Relaxed surfaces of PdMg2F6 (P42/mnm)

Miller indices refer to the conventional cell with roughly a = 4.7 Å, c = 9.5 Å. A slab's termination, or an adsorbate's site, needn't be the most stable one. Unless it was free, the lattice is the bulk crystal's, which may come from another functional.

A (100) slab with CO added as an adsorbate (CF48Mg16OPd8, net moment 4 μB), relaxed in r2SCAN with the first 42 atoms held:
74
Lattice="-9.5282 0 0 -4.7641 -9.4496 0 0 0 23.4152" pbc="T T F"
F -11.362 -6.281 5.801
F -6.598 -6.281 5.801
F -6.598 -3.169 5.801
F -1.834 -3.169 5.801
F -6.242 0 6.018
F -1.478 0 6.018
Pd -7.431 -4.725 6.722
Pd -2.667 -4.725 6.722
Mg -11.723 -7.87 6.886
Mg -6.959 -7.87 6.886
Mg -6.959 -1.58 6.886
Mg -2.195 -1.58 6.886
F -8.037 0 7.605
F -3.273 0 7.605
F -8.191 -6.367 7.697
F -3.427 -6.367 7.697
F -8.191 -3.082 7.697
F -3.427 -3.082 7.697
F -10.457 -7.728 8.337
F -5.693 -7.728 8.337
F -5.693 -1.721 8.337
F -0.929 -1.721 8.337
F -10.382 -4.725 8.58
F -5.618 -4.725 8.58
Pd -9.407 0 9.248
Pd -4.643 0 9.248
Mg -9.467 -6.261 9.282
Mg -4.703 -6.261 9.282
Mg -9.467 -3.189 9.282
Mg -4.703 -3.189 9.282
F -13.132 -7.72 10.103
F -8.368 -7.72 10.103
F -8.466 -4.725 10.107
F -3.702 -4.725 10.107
F -8.368 -1.73 10.103
F -3.604 -1.73 10.103
F -10.75 -6.454 10.812
F -5.986 -6.454 10.812
F -10.75 -2.995 10.812
F -5.986 -2.995 10.812
F -6.084 0 10.808
F -1.32 0 10.808
Mg -11.892 -7.95 11.635
Mg -7.112 -7.949 11.627
Pd -7.171 -4.781 11.61
Pd -2.426 -4.76 11.614
Mg -7.107 -1.567 11.607
Mg -2.285 -1.55 11.651
F -8.054 -0.055 12.34
F -3.234 -0.054 12.366
F -8.172 -3.018 12.522
F -8.236 -6.686 12.584
F -3.407 -6.613 12.62
F -3.365 -2.926 12.577
F -5.847 -7.81 13.119
F -10.69 -4.8 13.086
F -5.89 -4.758 13.082
F -5.94 -1.701 13.245
F -10.708 -7.923 13.275
F -1.006 -1.659 13.361
Mg -9.527 -3.313 13.836
Mg -4.77 -6.331 13.911
Mg -4.694 -3.118 13.927
Mg -9.462 -6.545 13.986
Pd -5.147 -0.097 14.228
Pd -5.152 -9.361 14.421
F -8.923 -4.906 14.722
F -4.15 -4.726 14.755
F -4.3 -1.637 15.13
F -9.072 -8.034 15.174
F -4.575 -7.656 15.288
F -9.022 -2.355 15.454
C -9.24 -0.854 15.89
O -8.917 -0.64 16.978
